Relaxed structures from a DFT study of a free-standing (100) film of 6 cation layers cut from rutile (P42/mnm) SnO2; at +2% biaxial strain, bare

They can include metastable forms, forms that only their symmetry keeps from distorting, and reference structures, such as a clean host or a free molecule. Many lattices were held, and may come from another functional. Learned potentials proposed many of the starting structures, and made any amorphous part.

A bulk crystal (SnO2), relaxed in r2SCAN+rVV10 with the lattice of the film's plane held:
{"group": "Pnnm", "cell": {"a": 4.625, "b": 4.843, "c": 3.265}, "sites": [["O", "4g", 0.1986, 0.1887, 0.5], ["Sn", "2a", 0, 0, 0]]}

A film (12 O and 6 Sn atoms), relaxed in r2SCAN+rVV10:
18
Lattice="3.2646 0 0 0 4.8429 0 0 0 27.7" pbc="T T F"
O 1.636 4.142 7.005
Sn 0.004 4.737 8.023
O 1.636 1.003 8.885
O 0.004 3.338 9.484
Sn 1.636 2.384 10.377
O 0.004 1.457 11.282
O 1.636 3.884 11.781
Sn 0.004 4.805 12.692
O 1.636 0.884 13.604
O 0.004 3.306 14.097
Sn 1.636 2.384 15.009
O 0.004 1.462 15.92
O 1.636 3.878 16.419
Sn 0.004 4.806 17.324
O 1.636 0.917 18.217
O 0.004 3.425 18.817
Sn 1.637 2.315 19.677
O 0.004 1.72 20.695
